Relaxed structures from a DFT study of the etch step (*N)2(*NH)Ti(NH2) + HCl(g) → (*N)2(*NH)TiCl + NH3(g) (HCl replacing NH2; Ti in place of the reacting Si atom) on β-Si3N4(0001) with 6.0 NH2 and 6.0 NH per nm²

They can include metastable forms, forms that only their symmetry keeps from distorting, and reference structures, such as a clean host or a free molecule. Many lattices were held, and may come from another functional. Learned potentials proposed many of the starting structures, and made any amorphous part.

A slab (45 H, 69 N, 44 Si and 1 Ti atoms), relaxed in r2SCAN+rVV10 with the first 60 atoms held:
159
Lattice="13.1581 0 0 -6.5791 11.3953 0 0 0 22.5" pbc="T T F"
H 10.907 0.976 6
H 6.859 1.361 6
H 1.971 1.461 6
H 4.328 4.775 6
H 0.28 5.159 6
H 8.55 5.26 6
H -2.251 8.573 6
H 6.859 8.958 6
H 1.971 9.058 6
H 4.546 1.866 6.36
H -0.657 2.727 6.36
H 9.269 3.005 6.359
H -2.033 5.664 6.36
H 5.922 6.525 6.36
H 2.689 6.803 6.359
H 4.546 9.463 6.36
H -0.657 10.323 6.36
H -3.89 10.602 6.359
N 8.772 0 7.197
Si 10.487 0.212 7.197
Si 7.731 1.379 7.197
Si 1.52 2.207 7.197
N -0.203 2.392 7.197
N 4.609 2.426 7.197
N 8.752 2.779 7.197
N 2.193 3.798 7.197
Si 3.908 4.011 7.197
Si 1.152 5.177 7.197
Si 8.099 6.006 7.197
N -1.97 6.225 7.197
N 6.376 6.191 7.197
N 2.173 6.577 7.197
N -4.386 7.597 7.197
Si -2.672 7.809 7.197
Si 7.731 8.975 7.197
Si 1.52 9.804 7.197
N -0.203 9.989 7.197
N 4.609 10.023 7.197
N -4.406 10.375 7.197
N 4.386 0 8.649
N 10.985 1.02 8.649
N 1.97 1.372 8.649
N 6.783 1.406 8.649
Si 5.059 1.591 8.649
Si -1.152 2.42 8.649
Si 9.251 3.586 8.649
N -2.193 3.799 8.649
N 4.406 4.818 8.649
N 0.203 5.205 8.649
N 8.549 5.171 8.649
Si -1.52 5.389 8.649
Si 5.427 6.218 8.649
Si 2.672 7.384 8.649
N 4.386 7.597 8.649
N -2.173 8.617 8.649
N 1.97 8.969 8.649
N 6.782 9.003 8.649
Si 5.059 9.188 8.649
Si -1.152 10.017 8.649
Si -3.908 11.183 8.649
N 8.771 0.009 10.132
Si 10.494 0.206 10.104
Si 7.735 1.398 10.105
Si 1.508 2.21 10.099
N -0.219 2.397 10.1
N 4.616 2.413 10.097
N 8.757 2.8 10.099
N 2.195 3.803 10.139
Si 3.913 4 10.106
Si 1.158 5.19 10.108
Si 8.084 6.001 10.102
N -1.957 6.213 10.095
N 6.359 6.189 10.095
N 2.18 6.595 10.097
N 8.771 7.586 10.13
Si -2.667 7.796 10.099
Si 7.737 8.972 10.097
Si 1.512 9.811 10.098
N -0.213 9.986 10.09
N 4.615 10.013 10.093
N -4.373 10.344 10.074
N 1.984 1.323 11.473
Si -3.893 11.168 11.515
N 10.989 1.008 11.56
N 6.786 1.433 11.563
Si 5.061 1.577 11.553
Si -1.153 2.412 11.571
Si 9.251 3.61 11.56
N -2.19 3.804 11.65
N 4.416 4.797 11.567
N 0.219 5.22 11.568
N 8.533 5.183 11.561
Si -1.502 5.39 11.56
Si 5.416 6.211 11.557
Si 2.666 7.411 11.555
N 4.387 7.602 11.645
N -2.171 8.605 11.551
N 1.959 8.986 11.553
N 6.799 9.035 11.556
Si 5.076 9.191 11.555
Si -1.15 9.996 11.55
N -2.18 11.378 11.64
N 4.475 2.427 12.925
N 8.755 2.736 12.944
N 6.429 6.244 12.932
N -2.025 6.263 12.934
N 2.159 6.56 12.945
N -0.152 10.012 12.937
N 4.562 10.055 12.936
Si 10.477 0.232 13.022
Si 7.725 1.374 13.017
N -0.173 2.393 12.976
Si 3.901 4.044 13.042
Si 1.132 5.189 13.044
Si 8.123 6.04 13.013
Si -2.68 7.837 13.017
Si 7.721 9.003 13.024
Si 1.543 9.812 13.018
N -4.429 10.4 12.957
N 8.768 0.01 13.182
Ti 1.671 2.049 13.21
N -4.387 7.637 13.175
N 2.208 3.87 13.266
H 9.518 2.677 13.62
H -2.431 5.631 13.625
H 2.918 6.515 13.626
H 6.085 6.924 13.611
H 4.157 9.421 13.626
H -3.664 10.339 13.631
H -0.508 10.679 13.621
H 4.321 1.824 13.73
H -0.529 3.045 13.68
N 10.905 1.119 14.443
N 6.718 1.324 14.428
N 4.424 4.901 14.441
N 0.119 5.131 14.44
N 8.683 5.21 14.421
N -2.24 8.743 14.422
N 6.723 8.92 14.432
N 2.104 8.991 14.432
H 8.394 4.248 14.538
H 5.404 5.124 14.547
H 11.888 1.291 14.611
H 6.147 2.137 14.616
H -0.547 5.877 14.58
H 1.785 8.043 14.577
H -1.257 8.931 14.566
H 6.071 9.678 14.58
N 2.115 1.329 14.964
H 2.028 0.352 15.214
H 10.443 0.794 15.283
H 7.215 1.047 15.265
H 3.992 4.619 15.31
H 0.595 4.881 15.296
H 8.605 5.731 15.284
H -2.685 8.427 15.275
H 7.225 8.697 15.282
H 2.049 9.537 15.282
H 2.221 1.886 15.803

A slab (1 Cl, 46 H, 69 N, 44 Si and 1 Ti atoms), relaxed in r2SCAN+rVV10 with the first 60 atoms held:
161
Lattice="13.1581 0 0 -6.5791 11.3953 0 0 0 25" pbc="T T F"
H 10.907 0.976 6
H 6.859 1.361 6
H 1.971 1.461 6
H 4.328 4.775 6
H 0.28 5.159 6
H 8.55 5.26 6
H -2.251 8.573 6
H 6.859 8.958 6
H 1.971 9.058 6
H 4.546 1.866 6.36
H -0.657 2.727 6.36
H 9.269 3.005 6.359
H -2.033 5.664 6.36
H 5.922 6.525 6.36
H 2.689 6.803 6.359
H 4.546 9.463 6.36
H -0.657 10.323 6.36
H -3.89 10.602 6.359
N 8.772 0 7.197
Si 10.487 0.212 7.197
Si 7.731 1.379 7.197
Si 1.52 2.207 7.197
N -0.203 2.392 7.197
N 4.609 2.426 7.197
N 8.752 2.779 7.197
N 2.193 3.798 7.197
Si 3.908 4.011 7.197
Si 1.152 5.177 7.197
Si 8.099 6.006 7.197
N -1.97 6.225 7.197
N 6.376 6.191 7.197
N 2.173 6.577 7.197
N -4.386 7.597 7.197
Si -2.672 7.809 7.197
Si 7.731 8.975 7.197
Si 1.52 9.804 7.197
N -0.203 9.989 7.197
N 4.609 10.023 7.197
N -4.406 10.375 7.197
N 4.386 0 8.649
N 10.985 1.02 8.649
N 1.97 1.372 8.649
N 6.783 1.406 8.649
Si 5.059 1.591 8.649
Si -1.152 2.42 8.649
Si 9.251 3.586 8.649
N -2.193 3.799 8.649
N 4.406 4.818 8.649
N 0.203 5.205 8.649
N 8.549 5.171 8.649
Si -1.52 5.389 8.649
Si 5.427 6.218 8.649
Si 2.672 7.384 8.649
N 4.386 7.597 8.649
N -2.173 8.617 8.649
N 1.97 8.969 8.649
N 6.782 9.003 8.649
Si 5.059 9.188 8.649
Si -1.152 10.017 8.649
Si -3.908 11.183 8.649
N 8.772 0.002 10.123
Si 10.492 0.204 10.101
Si 7.741 1.389 10.099
Si 1.515 2.207 10.12
N -0.214 2.385 10.096
N 4.614 2.416 10.094
N 8.755 2.797 10.097
N 2.195 3.8 10.131
Si 3.908 4.008 10.103
Si 1.157 5.184 10.109
Si 8.082 6.003 10.101
N -1.956 6.21 10.1
N 6.358 6.193 10.095
N 2.175 6.592 10.092
N 8.772 7.589 10.13
Si -2.666 7.792 10.098
Si 7.738 8.977 10.097
Si 1.51 9.808 10.097
N -0.216 9.985 10.093
N 4.617 10.015 10.091
N -4.384 10.363 10.085
N 1.986 1.357 11.539
Si 5.078 1.582 11.538
N 4.386 4.831 11.55
Si 2.664 7.402 11.548
N 1.96 8.982 11.549
N 6.792 9.024 11.55
Si -1.157 9.996 11.548
Si -3.907 11.186 11.533
N 10.973 1.009 11.555
N 6.798 1.399 11.555
Si -1.157 2.403 11.552
Si 9.248 3.608 11.557
N -2.192 3.798 11.65
N 0.222 5.201 11.568
N 8.527 5.179 11.561
Si -1.494 5.382 11.565
Si 5.408 6.219 11.553
N 4.383 7.61 11.648
N -2.178 8.604 11.552
Si 5.072 9.194 11.552
N -2.185 11.384 11.657
N -0.159 2.363 12.932
N 4.598 2.489 12.894
N 8.746 2.736 12.944
N 6.414 6.238 12.938
N -2.021 6.258 12.94
N 2.143 6.54 12.92
N -0.15 9.998 12.932
N 4.576 10.064 12.937
Si 10.482 0.234 13.028
Si 7.738 1.361 13.007
Si 3.914 4.045 13.029
Si 8.111 6.029 13.014
Si -2.688 7.827 13.01
Si 7.704 8.986 13.019
Si 1.548 9.798 13.016
N -4.442 10.378 12.958
Si 1.137 5.157 13.056
N 2.216 3.815 13.212
N -4.395 7.626 13.172
N 2.19 11.39 13.174
Ti 1.655 2.022 13.334
H 9.515 2.675 13.615
H -2.445 5.628 13.624
H 6.09 6.948 13.598
H 4.208 9.427 13.643
H -3.66 10.235 13.599
H 4.988 2.105 13.743
H -0.636 2.778 13.729
H 2.811 6.636 13.679
H -0.538 10.601 13.651
H 3.912 0.507 14.339
N 8.683 5.207 14.421
N -2.256 8.753 14.416
N 6.712 8.896 14.432
N 2.083 8.972 14.435
N 10.871 1.122 14.45
N 6.75 1.372 14.457
H 8.407 4.242 14.541
N 4.44 4.728 14.509
N 0.275 5.217 14.523
H 5.304 5.245 14.565
H -0.555 5.782 14.604
H 1.675 8.07 14.645
H -1.262 8.863 14.578
H 6.106 9.685 14.616
N 3.113 0.983 14.753
H 11.827 1.244 14.772
H 6.556 2.295 14.835
H 0.275 4.409 15.134
H 7.164 0.817 15.197
H 10.272 0.916 15.239
H 3.753 5.006 15.195
H 2.581 0.329 15.319
H 8.6 5.727 15.284
H -2.709 8.417 15.257
H 7.226 8.641 15.266
H 2.147 9.546 15.266
H 3.458 1.697 15.39
Cl 0.69 2.033 15.732

A slab (1 Cl, 46 H, 69 N, 44 Si and 1 Ti atoms), relaxed in r2SCAN+rVV10 with the first 60 atoms held:
161
Lattice="13.1581 0 0 -6.5791 11.3953 0 0 0 25" pbc="T T F"
H 10.907 0.976 6
H 6.859 1.361 6
H 1.971 1.461 6
H 4.328 4.775 6
H 0.28 5.159 6
H 8.55 5.26 6
H -2.251 8.573 6
H 6.859 8.958 6
H 1.971 9.058 6
H 4.546 1.866 6.36
H -0.657 2.727 6.36
H 9.269 3.005 6.359
H -2.033 5.664 6.36
H 5.922 6.525 6.36
H 2.689 6.803 6.359
H 4.546 9.463 6.36
H -0.657 10.323 6.36
H -3.89 10.602 6.359
N 8.772 0 7.197
Si 10.487 0.212 7.197
Si 7.731 1.379 7.197
Si 1.52 2.207 7.197
N -0.203 2.392 7.197
N 4.609 2.426 7.197
N 8.752 2.779 7.197
N 2.193 3.798 7.197
Si 3.908 4.011 7.197
Si 1.152 5.177 7.197
Si 8.099 6.006 7.197
N -1.97 6.225 7.197
N 6.376 6.191 7.197
N 2.173 6.577 7.197
N -4.386 7.597 7.197
Si -2.672 7.809 7.197
Si 7.731 8.975 7.197
Si 1.52 9.804 7.197
N -0.203 9.989 7.197
N 4.609 10.023 7.197
N -4.406 10.375 7.197
N 4.386 0 8.649
N 10.985 1.02 8.649
N 1.97 1.372 8.649
N 6.783 1.406 8.649
Si 5.059 1.591 8.649
Si -1.152 2.42 8.649
Si 9.251 3.586 8.649
N -2.193 3.799 8.649
N 4.406 4.818 8.649
N 0.203 5.205 8.649
N 8.549 5.171 8.649
Si -1.52 5.389 8.649
Si 5.427 6.218 8.649
Si 2.672 7.384 8.649
N 4.386 7.597 8.649
N -2.173 8.617 8.649
N 1.97 8.969 8.649
N 6.782 9.003 8.649
Si 5.059 9.188 8.649
Si -1.152 10.017 8.649
Si -3.908 11.183 8.649
N 8.769 0.006 10.135
Si 10.492 0.199 10.101
Si 7.734 1.397 10.107
Si 1.514 2.217 10.099
N -0.214 2.397 10.088
N 4.62 2.411 10.102
N 8.753 2.801 10.096
N 2.2 3.806 10.131
Si 3.919 3.999 10.108
Si 1.162 5.191 10.104
Si 8.08 6.004 10.101
N -1.954 6.219 10.091
N 6.354 6.185 10.099
N 2.18 6.596 10.098
N 8.771 7.589 10.13
Si -2.668 7.798 10.1
Si 7.736 8.974 10.101
Si 1.511 9.807 10.102
N -0.213 9.984 10.092
N 4.614 10.007 10.095
N -4.379 10.352 10.081
N 1.975 1.342 11.492
Si -1.172 2.414 11.532
Si 9.254 3.622 11.546
Si -1.495 5.39 11.549
Si -3.897 11.181 11.519
N 10.992 1.004 11.551
N 6.793 1.437 11.575
Si 5.065 1.576 11.562
N -2.189 3.809 11.62
N 4.421 4.779 11.579
N 0.222 5.213 11.559
N 8.531 5.19 11.561
Si 5.413 6.2 11.567
Si 2.663 7.405 11.563
N -2.172 8.606 11.557
N 1.954 8.983 11.561
N 6.803 9.03 11.561
Si 5.079 9.183 11.558
Si -1.153 10 11.551
N -2.183 11.38 11.624
N 4.385 7.594 11.651
N -0.179 2.41 12.923
N 8.795 2.741 12.928
N 6.427 6.243 12.943
N -2.027 6.25 12.922
N 2.157 6.535 12.946
N -0.152 10.027 12.937
N 4.571 10.054 12.934
Si 10.493 0.232 13.024
Si 7.758 1.39 13.015
N 4.487 2.394 12.954
Si 3.898 4.004 13.048
Si 1.133 5.162 13.037
Si 8.123 6.048 13.016
Si -2.677 7.825 13.016
Si 7.72 9.018 13.038
Si 1.546 9.82 13.025
N -4.461 10.439 12.964
N 8.783 0.014 13.183
Ti 1.597 2.021 13.239
N 2.195 3.818 13.225
N -4.385 7.648 13.177
H 9.564 2.686 13.598
H -0.523 3.048 13.649
H -2.423 5.618 13.618
H 2.916 6.484 13.627
H 6.087 6.932 13.616
H 4.185 9.426 13.639
H -0.529 10.66 13.639
H 4.372 1.748 13.747
H -3.772 10.516 13.71
N 10.933 1.124 14.435
N 4.378 4.886 14.445
N 0.128 5.068 14.428
N 8.693 5.215 14.419
N 6.727 8.921 14.446
N 2.097 8.989 14.432
N 6.833 1.437 14.483
H 8.414 4.247 14.519
N -2.178 8.649 14.46
H 6.266 2.271 14.593
H 5.349 5.141 14.56
H -0.534 5.8 14.633
H 1.799 8.033 14.566
H -1.173 8.74 14.566
H 6.112 9.708 14.611
H 11.915 1.252 14.654
H -2.402 10.627 15.14
N 4.198 0.25 15.212
H 10.434 0.832 15.266
H 7.444 1.34 15.288
H 3.944 4.6 15.312
H 0.545 4.668 15.258
H 8.585 5.722 15.287
H -2.576 8.218 15.288
H 7.257 8.718 15.285
H 2.057 9.521 15.291
H 5.157 0.513 15.423
Cl 1.293 1.46 15.501
H 3.581 0.539 15.962

A slab (1 Cl, 46 H, 69 N, 44 Si and 1 Ti atoms), relaxed in r2SCAN+rVV10 with the first 60 atoms held:
161
Lattice="13.1581 0 0 -6.5791 11.3953 0 0 0 25" pbc="T T F"
H 10.907 0.976 6
H 6.859 1.361 6
H 1.971 1.461 6
H 4.328 4.775 6
H 0.28 5.159 6
H 8.55 5.26 6
H -2.251 8.573 6
H 6.859 8.958 6
H 1.971 9.058 6
H 4.546 1.866 6.36
H -0.657 2.727 6.36
H 9.269 3.005 6.359
H -2.033 5.664 6.36
H 5.922 6.525 6.36
H 2.689 6.803 6.359
H 4.546 9.463 6.36
H -0.657 10.323 6.36
H -3.89 10.602 6.359
N 8.772 0 7.197
Si 10.487 0.212 7.197
Si 7.731 1.379 7.197
Si 1.52 2.207 7.197
N -0.203 2.392 7.197
N 4.609 2.426 7.197
N 8.752 2.779 7.197
N 2.193 3.798 7.197
Si 3.908 4.011 7.197
Si 1.152 5.177 7.197
Si 8.099 6.006 7.197
N -1.97 6.225 7.197
N 6.376 6.191 7.197
N 2.173 6.577 7.197
N -4.386 7.597 7.197
Si -2.672 7.809 7.197
Si 7.731 8.975 7.197
Si 1.52 9.804 7.197
N -0.203 9.989 7.197
N 4.609 10.023 7.197
N -4.406 10.375 7.197
N 4.386 0 8.649
N 10.985 1.02 8.649
N 1.97 1.372 8.649
N 6.783 1.406 8.649
Si 5.059 1.591 8.649
Si -1.152 2.42 8.649
Si 9.251 3.586 8.649
N -2.193 3.799 8.649
N 4.406 4.818 8.649
N 0.203 5.205 8.649
N 8.549 5.171 8.649
Si -1.52 5.389 8.649
Si 5.427 6.218 8.649
Si 2.672 7.384 8.649
N 4.386 7.597 8.649
N -2.173 8.617 8.649
N 1.97 8.969 8.649
N 6.782 9.003 8.649
Si 5.059 9.188 8.649
Si -1.152 10.017 8.649
Si -3.908 11.183 8.649
N 8.769 0.015 10.143
Si 10.495 0.209 10.108
Si 7.73 1.404 10.112
Si 1.511 2.223 10.082
N -0.216 2.392 10.103
N 4.607 2.409 10.099
N 8.758 2.803 10.105
N 2.196 3.809 10.121
Si 3.914 4.004 10.104
Si 1.159 5.196 10.107
Si 8.084 5.998 10.104
N -1.963 6.208 10.097
N 6.361 6.191 10.095
N 2.181 6.598 10.1
N 8.769 7.585 10.131
Si -2.67 7.791 10.098
Si 7.733 8.968 10.099
Si 1.517 9.812 10.101
N -0.207 9.982 10.088
N 4.613 10.014 10.094
N -4.377 10.34 10.071
N 2.012 1.326 11.44
Si 5.043 1.564 11.55
N -2.174 8.599 11.55
Si -1.145 9.981 11.543
Si -3.883 11.156 11.504
N 10.996 1.007 11.568
N 6.773 1.443 11.575
Si -1.137 2.402 11.585
Si 9.259 3.613 11.567
N 4.428 4.793 11.56
N 0.217 5.221 11.559
N 8.544 5.187 11.565
Si -1.498 5.39 11.565
Si 5.419 6.21 11.56
Si 2.667 7.41 11.563
N 4.389 7.602 11.648
N 1.961 8.988 11.557
N 6.799 9.048 11.561
Si 5.073 9.193 11.56
N -2.175 11.358 11.62
N -2.176 3.795 11.671
N 4.378 2.366 12.934
N 8.748 2.743 12.95
N 6.434 6.242 12.93
N -2.013 6.267 12.94
N -0.152 10.001 12.933
N 4.554 10.057 12.942
Si 10.469 0.234 13.03
Si 7.725 1.38 13.024
N -0.102 2.355 12.975
Si 3.912 4.042 13.04
Si 1.126 5.191 13.041
Si 8.128 6.048 13.018
N 2.15 6.565 12.952
Si -2.676 7.835 13.02
Si 7.719 9.016 13.032
Si 1.543 9.805 13.029
N -4.429 10.428 12.967
N 2.21 3.859 13.149
N 8.757 0.009 13.187
Ti 1.757 2.051 13.155
N -4.385 7.652 13.174
H 9.513 2.676 13.624
H -0.364 3.108 13.633
H -2.397 5.637 13.645
H 6.075 6.895 13.627
H 4.141 9.418 13.624
H -3.645 10.315 13.616
H -0.56 10.596 13.648
H 2.892 6.523 13.652
H 4.801 1.974 13.774
N 10.884 1.147 14.428
N 6.716 1.402 14.449
N 0.156 5.024 14.439
N 8.697 5.23 14.425
N -2.245 8.754 14.426
N 6.728 8.936 14.435
N 2.102 9.001 14.445
N 4.405 4.832 14.455
H 11.841 1.428 14.582
H 8.425 4.265 14.552
H 5.358 5.117 14.616
H 1.802 8.056 14.637
H -1.254 8.853 14.61
H 6.038 9.658 14.586
H -0.514 5.745 14.662
H 6.47 2.323 14.799
N 2.148 1.351 15.143
H 7.107 0.871 15.218
H 3.04 0.874 15.25
H 10.413 0.901 15.287
H 3.867 4.627 15.302
H 0.691 4.732 15.266
H 8.633 5.75 15.291
H -2.721 8.429 15.26
H 7.19 8.663 15.292
H 2.14 9.562 15.285
H 1.439 0.705 15.483
H 2.169 2.202 15.791
Cl 2.241 3.897 16.785

A slab (1 Cl, 43 H, 68 N, 44 Si and 1 Ti atoms), relaxed in r2SCAN+rVV10 with the first 60 atoms held:
157
Lattice="13.1581 0 0 -6.5791 11.3953 0 0 0 25" pbc="T T F"
H 10.907 0.976 6
H 6.859 1.361 6
H 1.971 1.461 6
H 4.328 4.775 6
H 0.28 5.159 6
H 8.55 5.26 6
H -2.251 8.573 6
H 6.859 8.958 6
H 1.971 9.058 6
H 4.546 1.866 6.36
H -0.657 2.727 6.36
H 9.269 3.005 6.359
H -2.033 5.664 6.36
H 5.922 6.525 6.36
H 2.689 6.803 6.359
H 4.546 9.463 6.36
H -0.657 10.323 6.36
H -3.89 10.602 6.359
N 8.772 0 7.197
Si 10.487 0.212 7.197
Si 7.731 1.379 7.197
Si 1.52 2.207 7.197
N -0.203 2.392 7.197
N 4.609 2.426 7.197
N 8.752 2.779 7.197
N 2.193 3.798 7.197
Si 3.908 4.011 7.197
Si 1.152 5.177 7.197
Si 8.099 6.006 7.197
N -1.97 6.225 7.197
N 6.376 6.191 7.197
N 2.173 6.577 7.197
N -4.386 7.597 7.197
Si -2.672 7.809 7.197
Si 7.731 8.975 7.197
Si 1.52 9.804 7.197
N -0.203 9.989 7.197
N 4.609 10.023 7.197
N -4.406 10.375 7.197
N 4.386 0 8.649
N 10.985 1.02 8.649
N 1.97 1.372 8.649
N 6.783 1.406 8.649
Si 5.059 1.591 8.649
Si -1.152 2.42 8.649
Si 9.251 3.586 8.649
N -2.193 3.799 8.649
N 4.406 4.818 8.649
N 0.203 5.205 8.649
N 8.549 5.171 8.649
Si -1.52 5.389 8.649
Si 5.427 6.218 8.649
Si 2.672 7.384 8.649
N 4.386 7.597 8.649
N -2.173 8.617 8.649
N 1.97 8.969 8.649
N 6.782 9.003 8.649
Si 5.059 9.188 8.649
Si -1.152 10.017 8.649
Si -3.908 11.183 8.649
N 8.771 0.011 10.137
Si 10.494 0.206 10.106
Si 7.734 1.401 10.108
Si 1.512 2.218 10.092
N -0.216 2.395 10.1
N 4.612 2.411 10.099
N 8.759 2.801 10.101
N 2.196 3.807 10.129
Si 3.915 4.002 10.104
Si 1.158 5.193 10.105
Si 8.084 6 10.103
N -1.961 6.21 10.095
N 6.359 6.188 10.096
N 2.18 6.596 10.098
N 8.77 7.586 10.129
Si -2.668 7.794 10.1
Si 7.735 8.969 10.098
Si 1.513 9.812 10.099
N -0.211 9.984 10.089
N 4.614 10.013 10.093
N -4.379 10.347 10.075
N 1.999 1.335 11.467
Si -1.15 9.987 11.548
Si -3.89 11.164 11.512
N 10.992 1.006 11.563
N 6.784 1.438 11.568
Si 5.057 1.567 11.551
Si -1.148 2.405 11.571
Si 9.254 3.611 11.563
N 4.421 4.794 11.566
N 0.215 5.22 11.56
N 8.537 5.184 11.563
Si -1.504 5.391 11.561
Si 5.418 6.21 11.56
Si 2.666 7.412 11.558
N 4.387 7.6 11.646
N -2.172 8.6 11.551
N 1.96 8.988 11.555
N 6.798 9.03 11.555
Si 5.076 9.189 11.555
N -2.178 11.369 11.628
N -2.182 3.799 11.659
N 4.431 2.398 12.923
N 8.756 2.738 12.946
N 6.428 6.241 12.938
N -2.02 6.266 12.935
N 2.152 6.56 12.946
N -0.15 10.009 12.932
N 4.559 10.055 12.934
N -4.446 10.414 12.949
Si 10.477 0.231 13.027
Si 7.726 1.377 13.023
N -0.133 2.369 12.967
Si 3.9 4.034 13.035
Si 1.129 5.188 13.032
Si 8.125 6.044 13.016
Si -2.68 7.841 13.024
Si 7.718 9.01 13.029
Si 1.544 9.812 13.022
N 8.766 0.011 13.187
Ti 1.702 2.04 13.198
N 2.201 3.86 13.199
N -4.388 7.643 13.173
H 9.519 2.679 13.623
H -2.423 5.636 13.631
H 2.902 6.52 13.637
H 6.089 6.927 13.615
H 4.175 9.42 13.634
H -0.539 10.631 13.638
H -0.451 3.057 13.66
H -3.739 10.427 13.684
H 4.534 1.865 13.781
N 10.912 1.124 14.439
N 6.72 1.356 14.438
N 4.408 4.865 14.447
N 0.132 5.084 14.432
N 8.691 5.217 14.422
N -2.236 8.74 14.425
N 6.722 8.924 14.436
N 2.099 8.993 14.437
H 8.406 4.254 14.543
H 11.893 1.286 14.621
H 5.379 5.124 14.551
H -0.54 5.814 14.617
H 1.777 8.049 14.596
H -1.255 8.891 14.611
H 6.096 9.704 14.585
H 6.278 2.227 14.702
H 7.176 0.956 15.248
H 10.433 0.831 15.281
H 3.989 4.55 15.312
H 0.597 4.766 15.272
H 8.619 5.738 15.286
H -2.743 8.505 15.268
H 7.25 8.738 15.281
H 2.083 9.543 15.285
Cl 2.143 1.329 15.359
